Relaxed point defects in TiZnN2 (P21)

Each is one defect in a periodic cell, named by the atoms that it adds and removes. Nearby atoms may have rearranged, and its site needn't be the most stable one. Unless it was free, the lattice is the bulk crystal's, which may come from another functional.

N in place of one Zn atom (N65Ti32Zn31, charge +2, atomic moments summing to 0.8 μB), loosely relaxed in r2SCAN+rVV10:
128
Lattice="3.5526 0 -11.3477 6.4424 -10.4321 -0.0008 -6.4424 -10.4321 0.0008" pbc="T T T"
N -0.192 -10.154 -10.697
N 3.416 -18.924 -10.49
Ti -2.917 -10.41 -10.466
N 0.192 -8.829 -10.468
Ti 3.545 -15.682 -10.396
Zn 0.246 -15.564 -10.414
N 3.489 -13.721 -10.43
N 6.817 -13.574 -10.369
Zn 6.715 -10.322 -10.43
N 3.405 -8.505 -10.407
N 6.759 -8.311 -10.37
Ti 3.497 -5.279 -10.391
Zn 0.252 -5.142 -10.431
N 3.466 -3.269 -10.437
N 0.383 -13.561 -10.325
Ti 3.58 -10.5 -10.337
N -1.111 -10.764 -9.832
Ti 1.826 -18.274 -9.48
N 5.048 -16.236 -9.51
Zn -1.262 -12.988 -9.452
N 5.11 -10.953 -9.468
Ti 1.772 -8.013 -9.53
N 1.894 -6.044 -9.458
N 5 -5.729 -9.498
Ti 1.873 -2.635 -9.473
N 1.953 -16.308 -9.417
Ti 1.906 -13.076 -9.435
Zn 5.169 -12.964 -9.388
N 8.483 -11.076 -9.431
Zn -1.368 -7.786 -9.426
Zn 5.109 -7.738 -9.381
N 2.098 -11.158 -9.318
N 1.756 -8.506 -7.682
N 1.765 -3.333 -7.65
N 1.75 -18.926 -7.633
Ti 1.83 -15.677 -7.555
Zn 5.033 -15.595 -7.597
N 1.762 -13.723 -7.592
Ti 1.88 -10.486 -7.553
Zn 5.072 -10.369 -7.565
Ti 8.313 -10.444 -7.564
Zn -1.312 -10.35 -7.6
Ti 1.816 -5.304 -7.604
Zn 5.023 -5.104 -7.593
N 5.087 -13.592 -7.492
N -1.378 -13.511 -7.546
N -1.364 -8.367 -7.535
N 5.069 -8.363 -7.493
N 0.264 -16.3 -6.698
N 0.305 -11.095 -6.675
N 6.786 -11.122 -6.688
N 0.283 -5.907 -6.682
Zn 3.434 -18.235 -6.598
N 3.359 -16.206 -6.571
Ti 6.632 -13.068 -6.638
Ti 0.165 -13.03 -6.638
Zn 3.448 -13.024 -6.567
N -3.01 -10.953 -6.61
Ti 0.17 -7.839 -6.643
Zn 3.428 -7.792 -6.595
Ti 6.599 -7.81 -6.643
N 3.345 -5.757 -6.593
Zn 3.416 -2.58 -6.605
N 3.402 -10.981 -6.542
Zn 0.128 -15.607 -4.772
N 0.184 -13.565 -4.776
Zn 6.575 -10.407 -4.787
N 0.195 -8.377 -4.785
N 6.632 -8.366 -4.785
Zn 0.133 -5.2 -4.758
N 0.212 -3.157 -4.768
Ti 3.397 -15.653 -4.712
Ti -3.03 -10.433 -4.714
Zn 0.123 -10.419 -4.732
Ti 3.402 -10.426 -4.702
N -3.167 -8.505 -4.67
N 3.26 -8.481 -4.674
Ti 3.385 -5.195 -4.73
N 3.269 -3.244 -4.675
N 3.276 -13.715 -4.648
N -1.524 -16.144 -3.856
N 4.949 -10.965 -3.851
Ti 1.719 -18.286 -3.816
Ti 1.726 -13.068 -3.786
Zn -1.485 -12.959 -3.755
Zn 4.969 -12.972 -3.765
N -1.537 -10.936 -3.757
Zn -1.476 -7.759 -3.762
Ti 1.721 -7.844 -3.786
Zn 4.943 -7.718 -3.791
N -1.513 -5.759 -3.843
Ti 1.73 -2.628 -3.777
N 1.796 -16.333 -3.728
N -4.615 -11.083 -3.676
N 1.806 -11.112 -3.716
N 1.812 -5.88 -3.719
N 1.555 -18.939 -1.951
Zn -1.603 -15.515 -1.956
Zn 4.817 -10.32 -1.98
Ti 1.698 -15.678 -1.882
N 1.601 -13.71 -1.93
N 4.966 -13.588 -1.856
Ti 1.704 -10.47 -1.867
Ti -4.812 -10.428 -1.873
Zn -1.523 -10.336 -1.851
N 1.588 -8.496 -1.931
N 4.923 -8.313 -1.881
Zn -1.589 -5.173 -1.936
Ti 1.699 -5.222 -1.871
N 1.627 -3.218 -1.904
N -1.524 -13.481 -1.823
N -1.491 -8.345 -1.833
Ti -0.032 -18.246 -0.994
N 3.217 -10.946 -0.975
Zn -3.186 -7.784 -0.975
N -3.25 -5.798 -0.97
N 3.201 -5.701 -0.982
Ti -0.001 -2.64 -0.957
N 0.083 -16.281 -0.925
Ti 0.017 -13.068 -0.937
Zn 3.306 -12.957 -0.924
N 0.114 -11.102 -0.871
Ti 0.018 -7.86 -0.934
Zn 3.269 -7.71 -0.93
N 0.11 -5.895 -0.899
N 0.063 -0.636 -0.933
Zn -3.153 -12.932 -0.82
N -3.397 -10.766 -0.567

N in place of one Zn atom (N65Ti32Zn31, charge -2, atomic moments summing to 0.7 μB), loosely relaxed in r2SCAN+rVV10:
128
Lattice="3.5526 0 -11.3477 6.4424 -10.4321 -0.0008 -6.4424 -10.4321 0.0008" pbc="T T T"
N 3.429 -18.91 -10.44
Ti 3.515 -15.662 -10.383
Zn 0.249 -15.537 -10.414
N 3.428 -13.697 -10.415
N 6.769 -13.55 -10.357
Ti -2.963 -10.455 -10.439
Ti 3.549 -10.447 -10.401
Zn 0.263 -10.35 -10.404
Zn 6.691 -10.327 -10.414
N 3.443 -8.467 -10.437
N 6.773 -8.314 -10.353
Ti 3.529 -5.239 -10.39
Zn 0.243 -5.123 -10.419
N 3.432 -3.273 -10.44
N 0.34 -13.526 -10.341
N 0.327 -8.33 -10.347
N -1.463 -10.949 -9.579
Ti 1.841 -18.279 -9.46
N 5.016 -16.151 -9.489
N 5.042 -10.939 -9.485
Ti 1.844 -7.849 -9.466
N 5.027 -5.72 -9.485
Ti 1.838 -2.643 -9.466
N 1.936 -16.313 -9.403
Ti 1.844 -13.033 -9.435
Zn -1.319 -12.95 -9.357
Zn 5.118 -12.946 -9.385
N 1.993 -11.07 -9.426
N 8.368 -11.106 -9.414
Zn -1.325 -7.728 -9.391
Zn 5.118 -7.73 -9.391
N 1.94 -5.876 -9.413
Zn -1.603 -10.276 -7.706
N 1.74 -18.931 -7.613
Zn 5.02 -15.564 -7.579
N 1.748 -13.737 -7.592
Ti 8.251 -10.466 -7.56
Zn 5.068 -10.349 -7.582
N 1.752 -8.455 -7.606
Ti 1.828 -5.24 -7.555
Zn 5.025 -5.142 -7.57
N 1.738 -3.289 -7.618
Ti 1.825 -15.68 -7.547
N -1.402 -13.599 -7.473
N 5.058 -13.57 -7.486
Ti 1.901 -10.391 -7.523
N -1.404 -8.329 -7.488
N 5.065 -8.34 -7.493
N 0.116 -11.191 -7.276
N 0.278 -16.318 -6.672
N 6.726 -11.117 -6.67
N 0.274 -5.84 -6.691
N 3.354 -16.188 -6.561
Ti 0.16 -13.064 -6.591
Ti 6.598 -13.054 -6.616
Zn 3.418 -13.005 -6.553
N -3.113 -10.992 -6.598
N 3.461 -10.985 -6.585
Ti 0.149 -7.791 -6.61
Ti 6.601 -7.821 -6.621
N 3.349 -5.767 -6.559
Zn 3.418 -2.581 -6.569
Zn 3.404 -18.222 -6.549
Zn 3.424 -7.799 -6.549
N 0.768 -11.159 -6.073
N 6.632 -8.374 -4.772
N 0.192 -8.21 -4.788
N 0.198 -3.156 -4.757
Ti 3.386 -15.651 -4.693
Zn 0.124 -15.64 -4.735
N 0.18 -13.652 -4.726
Ti 3.367 -10.459 -4.715
Ti -3.026 -10.424 -4.705
Zn 6.578 -10.416 -4.749
N 3.264 -8.51 -4.659
Zn 0.136 -5.214 -4.74
Ti 3.391 -5.213 -4.702
N 3.274 -3.28 -4.652
N 3.266 -13.722 -4.65
N -3.182 -8.457 -4.634
N 4.933 -10.956 -3.854
Ti 1.717 -18.284 -3.769
N -1.524 -16.207 -3.834
Ti 1.707 -13.048 -3.774
Zn 4.948 -12.958 -3.761
Zn -1.441 -12.916 -3.769
N -1.611 -10.971 -3.806
Ti 1.703 -7.869 -3.793
Zn -1.467 -7.785 -3.761
Zn 4.943 -7.777 -3.763
N -1.522 -5.743 -3.831
Ti 1.734 -2.628 -3.777
N 1.8 -16.334 -3.7
N -4.653 -11.109 -3.718
N 1.819 -5.882 -3.707
N 1.95 -11.167 -3.59
Zn -1.555 -10.354 -1.959
Zn 4.852 -10.356 -1.964
N 1.598 -18.923 -1.915
Ti 1.699 -15.676 -1.86
Zn -1.579 -15.563 -1.949
N 1.608 -13.715 -1.908
N 4.962 -13.557 -1.851
Ti -4.734 -10.47 -1.871
Ti 1.718 -10.468 -1.861
N 1.596 -8.482 -1.919
Ti 1.711 -5.245 -1.868
Zn -1.581 -5.137 -1.935
N 1.616 -3.273 -1.922
N -1.474 -13.559 -1.848
N -1.483 -8.337 -1.838
N 4.962 -8.337 -1.846
N -3.228 -10.934 -0.966
Ti 0.019 -7.843 -0.953
N -3.231 -5.732 -0.968
N 3.219 -5.721 -0.965
Ti 0.021 -2.643 -0.954
Ti 0.013 -18.276 -0.947
N 0.1 -16.304 -0.891
Ti 0.016 -13.069 -0.939
Zn -3.126 -12.939 -0.911
Zn 3.3 -12.931 -0.92
N 0.105 -11.11 -0.896
N 3.24 -10.925 -0.94
Zn -3.145 -7.745 -0.913
Zn 3.29 -7.738 -0.923
N 0.109 -5.868 -0.899
N 0.094 -0.676 -0.931

N in place of one Ti atom (N65Ti31Zn32, charge +1), loosely relaxed in r2SCAN+rVV10:
128
Lattice="3.5526 0 -11.3477 6.4424 -10.4321 -0.0008 -6.4424 -10.4321 0.0008" pbc="T T T"
N 3.434 -13.706 -10.478
Zn 0.258 -10.356 -10.468
N 3.444 -18.916 -10.446
Ti 3.523 -15.682 -10.415
Zn 0.244 -15.57 -10.421
N 0.334 -13.558 -10.361
Ti 3.519 -10.473 -10.418
Zn 6.687 -10.351 -10.391
N 3.438 -8.5 -10.441
N 0.341 -8.339 -10.371
N 6.779 -8.339 -10.35
Ti 3.521 -5.235 -10.379
Zn 0.249 -5.11 -10.425
N 3.425 -3.26 -10.411
N 6.793 -13.528 -10.333
Ti -2.922 -10.451 -10.344
Ti 1.848 -18.308 -9.463
N 5.019 -16.146 -9.497
Ti 1.849 -13.084 -9.483
N -1.4 -10.95 -9.474
N 5.006 -10.945 -9.488
Ti 1.848 -7.851 -9.474
N 5.02 -5.725 -9.477
N 1.944 -16.333 -9.407
Zn -1.319 -12.967 -9.4
Zn 5.114 -12.96 -9.399
N 1.944 -11.107 -9.42
Zn -1.314 -7.721 -9.434
Zn 5.118 -7.737 -9.389
N 1.938 -5.874 -9.393
Ti 1.851 -2.606 -9.423
N 8.409 -11.051 -9.276
N 1.739 -18.942 -7.581
Ti 1.823 -15.688 -7.564
Zn 5.032 -15.568 -7.586
N 1.747 -13.735 -7.623
Ti 1.853 -10.461 -7.575
Zn 5.037 -10.352 -7.583
Zn -1.264 -10.302 -7.641
N 1.753 -8.507 -7.621
Zn 5.022 -5.116 -7.577
N 1.777 -3.231 -7.561
N 5.069 -13.564 -7.488
N -1.402 -13.529 -7.476
N 5.066 -8.352 -7.478
N -1.36 -8.343 -7.519
Ti 1.831 -5.21 -7.548
Ti 8.319 -10.422 -7.418
N 0.272 -16.314 -6.685
N 0.297 -11.102 -6.685
N 0.283 -5.877 -6.685
Zn 3.445 -18.251 -6.611
N 3.353 -16.245 -6.565
Ti 0.163 -13.047 -6.637
Zn 3.418 -13.021 -6.575
Ti 6.595 -13.02 -6.604
N 6.752 -11.057 -6.649
N 3.362 -10.983 -6.571
Ti 0.179 -7.805 -6.641
Zn 3.417 -7.782 -6.576
Ti 6.591 -7.82 -6.607
N 3.349 -5.746 -6.567
Zn 3.451 -2.546 -6.466
N -2.997 -10.811 -6.157
N -2.598 -10.224 -4.998
N 0.174 -13.573 -4.772
Zn 0.201 -10.384 -4.813
N -2.983 -8.905 -4.767
N 0.218 -8.38 -4.785
Zn 0.124 -5.198 -4.752
N 0.154 -3.174 -4.773
N 0.258 -18.828 -4.743
Ti 3.39 -15.661 -4.722
Zn 0.169 -15.642 -4.749
N 3.245 -13.724 -4.655
Ti 3.374 -10.421 -4.712
Zn 6.569 -10.444 -4.686
N 3.289 -8.478 -4.652
Ti 3.395 -5.214 -4.7
N 3.25 -3.29 -4.635
N -1.743 -10.819 -4.152
N -1.489 -16.179 -3.859
N -1.53 -5.815 -3.864
Ti 1.84 -18.46 -3.828
N 1.858 -16.486 -3.773
Ti 1.708 -13.063 -3.782
Zn 4.941 -12.974 -3.751
Zn -1.548 -12.936 -3.842
N 4.872 -10.97 -3.827
Zn -1.439 -7.801 -3.779
Ti 1.744 -7.844 -3.775
Zn 4.991 -7.744 -3.752
N 1.758 -11.097 -3.723
N 1.802 -5.898 -3.718
Ti 1.677 -2.629 -3.74
N -4.833 -11.203 -3.588
N 1.611 -18.937 -1.98
Zn -1.571 -15.54 -1.965
N 1.597 -13.757 -1.961
Zn -1.662 -10.327 -2.026
Zn -1.578 -5.161 -1.957
Ti 1.705 -15.745 -1.92
N -1.484 -13.502 -1.925
Ti -4.784 -10.508 -1.865
Ti 1.702 -10.45 -1.864
Zn 4.85 -10.373 -1.913
N 1.612 -8.476 -1.924
N 4.967 -8.359 -1.857
N -1.483 -8.349 -1.878
Ti 1.699 -5.27 -1.854
N 1.582 -3.32 -1.887
N 4.95 -13.582 -1.849
Ti 0.025 -18.301 -0.973
N 3.199 -16.166 -0.982
Ti 0.014 -13.064 -0.994
N 0.077 -11.083 -0.964
N -3.215 -10.974 -1.012
Ti 0.012 -7.861 -0.952
N 3.235 -5.725 -0.98
N 0.105 -16.328 -0.926
Zn -3.151 -12.972 -0.929
Zn 3.29 -12.977 -0.917
N 3.19 -10.959 -0.949
Zn -3.142 -7.747 -0.929
Zn 3.319 -7.733 -0.913
N 0.091 -5.9 -0.885
Ti -0.001 -2.642 -0.936
N 0.061 -0.671 -0.832

N in place of one Ti atom (N65Ti31Zn32, charge -1), relaxed in r2SCAN+rVV10:
128
Lattice="3.5526 0 -11.3477 6.4424 -10.4321 -0.0008 -6.4424 -10.4321 0.0008" pbc="T T T"
Zn 0.564 -5.074 -10.582
N 3.408 -13.106 -10.46
Zn 0.247 -10.388 -10.452
N 3.414 -8.6 -10.457
N 3.442 -18.931 -10.439
Zn 0.305 -15.56 -10.408
N 6.765 -13.581 -10.358
N 0.291 -13.541 -10.384
Ti 3.533 -10.678 -10.403
Ti -2.949 -10.464 -10.418
Zn 6.703 -10.312 -10.443
N 0.335 -8.342 -10.386
N 6.767 -8.327 -10.381
Ti 3.562 -5.275 -10.4
N 3.427 -3.293 -10.431
N 4.083 -15.721 -10.063
Ti 1.828 -18.233 -9.471
N 4.993 -16.103 -9.511
Ti 1.801 -13.009 -9.473
N -1.447 -10.906 -9.483
N 5.071 -10.901 -9.472
Ti 1.869 -7.927 -9.484
N 5.025 -5.758 -9.486
Ti 1.848 -2.639 -9.47
Zn -1.326 -12.952 -9.402
Zn 5.123 -12.924 -9.415
N 8.373 -11.118 -9.415
Zn -1.328 -8.209 -9.396
Zn 5.1 -7.787 -9.437
N 1.966 -5.935 -9.417
N 1.772 -16.358 -9.287
N 1.863 -11.029 -9.344
N 1.728 -18.954 -7.618
Ti 1.781 -15.657 -7.568
N 1.736 -13.684 -7.611
Ti 8.248 -10.458 -7.57
Zn 5.029 -10.335 -7.577
N 1.733 -8.486 -7.602
Ti 1.835 -5.259 -7.577
Zn 5.036 -5.138 -7.592
N 1.748 -3.301 -7.628
N -1.387 -13.562 -7.498
N 5.067 -13.579 -7.523
Zn -1.432 -10.407 -7.532
Ti 1.811 -10.443 -7.522
N -1.404 -8.366 -7.465
N 5.055 -8.34 -7.508
Zn 5.038 -15.508 -7.252
N 0.261 -11.092 -6.656
N 6.71 -11.111 -6.682
N 0.289 -5.893 -6.679
Zn 3.369 -18.243 -6.579
N 0.242 -16.3 -6.644
N 3.35 -16.215 -6.578
Ti 0.154 -13.032 -6.626
Zn 3.406 -13.007 -6.603
Ti 6.611 -13.033 -6.642
N -3.116 -10.986 -6.569
N 3.368 -10.98 -6.571
Ti 0.151 -7.83 -6.624
Zn 3.423 -7.793 -6.586
Ti 6.592 -7.797 -6.646
N 3.345 -5.758 -6.585
Zn 3.415 -2.587 -6.581
N 0.207 -13.574 -4.769
Zn 6.585 -10.402 -4.759
N 0.202 -8.369 -4.778
N 6.642 -8.372 -4.79
N 0.197 -3.163 -4.795
Ti 3.386 -15.655 -4.718
Zn 0.127 -15.612 -4.748
N 3.29 -13.717 -4.68
Ti -3.063 -10.435 -4.711
Zn 0.146 -10.408 -4.742
Ti 3.421 -10.425 -4.722
N -3.176 -8.499 -4.657
N 3.289 -8.487 -4.673
Zn 0.162 -5.194 -4.726
Ti 3.394 -5.212 -4.717
N 3.27 -3.272 -4.669
N -1.528 -16.17 -3.86
N -1.518 -10.964 -3.874
N 4.947 -10.979 -3.851
N -1.505 -5.758 -3.867
Ti 1.717 -18.284 -3.781
N 1.816 -16.331 -3.761
Ti 1.746 -13.06 -3.796
Zn -1.478 -12.972 -3.762
Zn 4.965 -12.979 -3.763
N 1.834 -11.1 -3.752
Ti 1.743 -7.851 -3.795
Zn -1.482 -7.76 -3.767
Zn 4.979 -7.737 -3.758
Ti 1.725 -2.654 -3.785
N -4.642 -11.135 -3.728
N 1.815 -5.899 -3.73
N 1.622 -13.682 -1.955
Zn -1.578 -10.359 -1.968
N 1.635 -8.474 -1.956
Zn -1.565 -5.178 -1.959
N 1.613 -18.965 -1.949
Ti 1.687 -15.664 -1.907
Zn -1.529 -15.562 -1.908
N -1.503 -13.552 -1.873
N 4.965 -13.59 -1.858
Ti -4.748 -10.484 -1.878
Ti 1.752 -10.441 -1.904
Zn 4.882 -10.353 -1.948
N -1.472 -8.352 -1.868
N 4.969 -8.359 -1.874
Ti 1.711 -5.278 -1.864
N 1.589 -3.302 -1.944
N 0.146 -16.377 -1.141
Ti 0.026 -18.247 -0.974
Ti 0.008 -13.009 -0.994
N -3.226 -10.953 -0.999
N 0.146 -11.034 -1.014
N 3.238 -10.961 -0.978
Zn -3.15 -7.765 -0.952
N -3.226 -5.772 -0.996
N 3.224 -5.721 -0.982
Ti 0.015 -2.667 -0.951
Zn -3.144 -12.98 -0.93
Zn 3.295 -12.959 -0.938
Ti 0.027 -7.921 -0.939
Zn 3.334 -7.728 -0.927
N 0.116 -5.933 -0.899
N 0.103 -0.704 -0.909

N in place of one Ti atom (N65Ti31Zn32, charge -3), loosely relaxed in r2SCAN+rVV10:
128
Lattice="3.5526 0 -11.3477 6.4424 -10.4321 -0.0008 -6.4424 -10.4321 0.0008" pbc="T T T"
N 3.48 -18.871 -10.461
Zn 6.641 -10.333 -10.463
N 3.457 -8.552 -10.453
N 3.461 -3.221 -10.456
Ti 3.551 -15.73 -10.371
Zn 0.223 -15.602 -10.391
N 3.44 -13.762 -10.433
N 0.329 -13.579 -10.356
N 6.758 -13.538 -10.386
Ti 3.521 -10.498 -10.39
Ti -2.865 -10.405 -10.426
Zn 0.259 -10.348 -10.413
N 0.35 -8.359 -10.38
N 6.756 -8.332 -10.362
Ti 3.497 -5.22 -10.394
Zn 0.32 -5.117 -10.412
N 1.96 -5.968 -9.665
N 8.393 -10.963 -9.572
Ti 1.843 -18.361 -9.451
N 5.069 -16.147 -9.472
Ti 1.849 -13.129 -9.469
N 5.019 -10.979 -9.477
N -1.407 -10.948 -9.469
Ti 1.867 -7.824 -9.478
N 5.003 -5.756 -9.475
Ti 1.847 -2.514 -9.548
N 1.955 -16.366 -9.392
Zn -1.327 -12.962 -9.387
Zn 5.142 -13.003 -9.379
N 1.936 -11.168 -9.426
Zn -1.258 -7.723 -9.391
Zn 5.097 -7.747 -9.391
N 1.752 -2.483 -7.684
N 1.72 -19.015 -7.629
Ti 1.829 -15.725 -7.553
Zn 5.291 -15.612 -7.551
N 1.742 -13.765 -7.615
Ti 8.257 -10.707 -7.575
Ti 1.819 -10.525 -7.573
Zn 4.991 -10.359 -7.576
Zn -1.382 -10.286 -7.581
N 1.768 -8.607 -7.628
Zn 4.85 -5.182 -7.587
N -1.41 -13.613 -7.486
N 5.123 -13.622 -7.483
N 5.026 -8.363 -7.483
N -1.34 -8.277 -7.478
N 0.241 -16.348 -6.717
N 0.259 -11.151 -6.691
Ti 6.599 -7.868 -6.654
Zn 3.397 -18.263 -6.623
N 3.404 -16.2 -6.593
Ti 0.139 -13.087 -6.642
Zn 3.454 -13.081 -6.605
Ti 6.63 -12.96 -6.607
N 3.341 -11.042 -6.57
N 6.638 -11.022 -6.589
Ti 0.274 -7.82 -6.635
Zn 3.355 -7.821 -6.592
N 0.686 -5.944 -6.584
N 3.132 -5.845 -6.61
Zn 3.415 -2.546 -6.586
N -3.038 -10.876 -6.544
N 1.882 -5.153 -6.541
Zn 0.066 -15.658 -4.797
N 0.187 -13.612 -4.783
Zn 0.136 -10.438 -4.777
N 0.219 -8.43 -4.761
N 6.627 -8.336 -4.761
Ti 3.245 -5.164 -4.776
Ti 3.405 -15.671 -4.737
N 3.287 -13.731 -4.665
Ti 3.378 -10.469 -4.714
Ti -3.036 -10.404 -4.7
Zn 6.549 -10.356 -4.706
N 3.268 -8.551 -4.653
N -3.158 -8.463 -4.66
Zn 0.149 -5.183 -4.731
N 3.274 -3.193 -4.676
N 0.223 -3.146 -4.741
N -1.604 -16.172 -3.911
N -1.505 -5.76 -3.856
Ti 1.728 -18.271 -3.796
N 1.79 -16.316 -3.759
Ti 1.725 -13.108 -3.799
Zn -1.481 -12.965 -3.765
Zn 4.977 -12.974 -3.765
N -1.501 -10.958 -3.829
N 4.912 -10.976 -3.827
Ti 1.723 -7.87 -3.783
Zn -1.442 -7.765 -3.769
Zn 4.923 -7.722 -3.777
Ti 1.738 -2.592 -3.774
N 1.796 -11.165 -3.733
N -4.641 -11.061 -3.715
N 1.777 -5.921 -3.679
Zn -1.61 -15.585 -2
N 1.613 -18.897 -1.941
Ti 1.696 -15.693 -1.897
N 1.607 -13.723 -1.946
N -1.471 -13.573 -1.861
N 4.979 -13.558 -1.855
Ti 1.674 -10.49 -1.889
Ti -4.721 -10.436 -1.871
Zn -1.558 -10.351 -1.926
Zn 4.852 -10.342 -1.942
N 1.591 -8.528 -1.915
N -1.463 -8.34 -1.853
N 4.954 -8.336 -1.862
Ti 1.721 -5.234 -1.865
Zn -1.559 -5.144 -1.946
N 1.629 -3.25 -1.924
Ti 0.016 -18.267 -0.97
N 3.204 -16.154 -1.021
N -3.218 -10.951 -0.978
N 3.193 -10.955 -1.012
N 3.225 -5.736 -0.96
Ti 0.037 -2.616 -0.956
N 0.099 -16.307 -0.918
Ti 0.025 -13.118 -0.943
Zn -3.125 -12.962 -0.908
Zn 3.304 -12.971 -0.933
N 0.1 -11.154 -0.898
Ti 0.028 -7.835 -0.935
Zn -3.118 -7.724 -0.908
Zn 3.286 -7.744 -0.92
N 0.128 -5.868 -0.927
N 0.121 -0.637 -0.932

N in place of one Ti atom (N65Ti31Zn32, charge -2, atomic moments summing to 0.7 μB), loosely relaxed in r2SCAN+rVV10:
128
Lattice="3.5526 0 -11.3477 6.4424 -10.4321 -0.0008 -6.4424 -10.4321 0.0008" pbc="T T T"
N 3.478 -18.877 -10.461
Zn 6.644 -10.333 -10.461
N 3.457 -8.559 -10.459
N 3.454 -3.233 -10.452
Ti 3.552 -15.728 -10.372
Zn 0.219 -15.606 -10.384
N 3.44 -13.762 -10.436
N 0.322 -13.584 -10.353
N 6.758 -13.54 -10.385
Ti 3.52 -10.506 -10.393
Ti -2.87 -10.413 -10.422
Zn 0.254 -10.356 -10.415
N 0.345 -8.366 -10.388
N 6.758 -8.33 -10.363
Ti 3.493 -5.231 -10.39
Zn 0.32 -5.118 -10.41
N 1.955 -5.978 -9.66
N 8.39 -10.974 -9.562
Ti 1.845 -18.356 -9.453
N 5.07 -16.151 -9.471
Ti 1.845 -13.135 -9.47
N -1.41 -10.957 -9.468
N 5.019 -10.974 -9.479
Ti 1.865 -7.835 -9.495
N 4.997 -5.764 -9.465
Ti 1.844 -2.524 -9.538
N 1.957 -16.361 -9.389
Zn -1.335 -12.973 -9.382
Zn 5.141 -12.996 -9.386
N 1.933 -11.173 -9.426
Zn 5.095 -7.754 -9.397
Zn -1.261 -7.726 -9.406
N 1.744 -2.507 -7.667
N 1.727 -19.016 -7.63
Ti 1.825 -15.723 -7.552
Zn 5.211 -15.579 -7.563
N 1.733 -13.764 -7.611
Ti 8.258 -10.696 -7.573
Ti 1.814 -10.538 -7.575
Zn 4.988 -10.359 -7.581
Zn -1.392 -10.299 -7.586
N 1.751 -8.616 -7.641
Zn 4.883 -5.187 -7.584
N -1.419 -13.625 -7.472
N 5.108 -13.598 -7.486
N 5.024 -8.361 -7.485
N -1.336 -8.283 -7.485
N 0.243 -16.355 -6.708
N 0.253 -11.147 -6.686
Ti 6.599 -7.878 -6.653
Zn 3.398 -18.263 -6.624
N 3.407 -16.197 -6.594
Ti 0.134 -13.084 -6.638
Zn 3.443 -13.072 -6.602
Ti 6.613 -12.934 -6.608
N 3.338 -11.034 -6.566
N 6.639 -10.999 -6.591
Ti 0.264 -7.851 -6.642
Zn 3.343 -7.864 -6.608
N 0.664 -5.936 -6.622
N 3.074 -5.883 -6.596
N 1.852 -5.206 -6.601
Zn 3.412 -2.542 -6.574
N -3.038 -10.885 -6.537
Zn 0.093 -15.646 -4.795
N 0.192 -13.606 -4.779
Zn 0.14 -10.428 -4.774
N 0.226 -8.399 -4.768
N 6.628 -8.331 -4.758
Ti 3.302 -5.17 -4.757
Ti 3.408 -15.667 -4.735
N 3.289 -13.729 -4.664
Ti 3.384 -10.461 -4.713
Ti -3.033 -10.395 -4.697
Zn 6.556 -10.354 -4.699
N -3.156 -8.455 -4.663
N 3.267 -8.534 -4.651
Zn 0.146 -5.151 -4.726
N 3.282 -3.225 -4.66
N 0.228 -3.135 -4.747
N -1.584 -16.164 -3.907
N -1.495 -5.754 -3.862
Ti 1.731 -18.268 -3.794
N 1.794 -16.313 -3.759
Ti 1.731 -13.099 -3.798
Zn -1.472 -12.955 -3.759
Zn 4.978 -12.968 -3.763
N 4.914 -10.969 -3.827
N -1.497 -10.95 -3.831
Ti 1.734 -7.856 -3.775
Zn -1.448 -7.756 -3.768
Zn 4.932 -7.73 -3.775
Ti 1.74 -2.594 -3.771
N -4.634 -11.069 -3.719
N 1.799 -11.148 -3.733
N 1.801 -5.897 -3.687
Zn -1.59 -15.583 -1.975
N 1.616 -18.901 -1.943
Ti 1.703 -15.686 -1.896
N 1.61 -13.715 -1.949
N -1.471 -13.573 -1.861
N 4.982 -13.557 -1.857
Ti 1.679 -10.486 -1.887
Ti -4.718 -10.441 -1.872
Zn -1.557 -10.35 -1.925
Zn 4.859 -10.342 -1.937
N 1.598 -8.513 -1.928
N -1.46 -8.337 -1.857
N 4.959 -8.331 -1.865
Ti 1.722 -5.233 -1.855
Zn -1.555 -5.141 -1.945
N 1.628 -3.255 -1.927
Ti 0.021 -18.269 -0.969
N 3.209 -16.153 -1.023
N -3.216 -10.954 -0.98
N 3.196 -10.95 -1.013
N 3.229 -5.732 -0.96
Ti 0.035 -2.62 -0.95
N 0.106 -16.307 -0.917
Ti 0.026 -13.114 -0.944
Zn -3.123 -12.964 -0.905
Zn 3.308 -12.967 -0.93
N 0.104 -11.15 -0.903
Ti 0.026 -7.839 -0.934
Zn -3.118 -7.724 -0.913
Zn 3.296 -7.741 -0.918
N 0.132 -5.872 -0.927
N 0.123 -0.64 -0.929
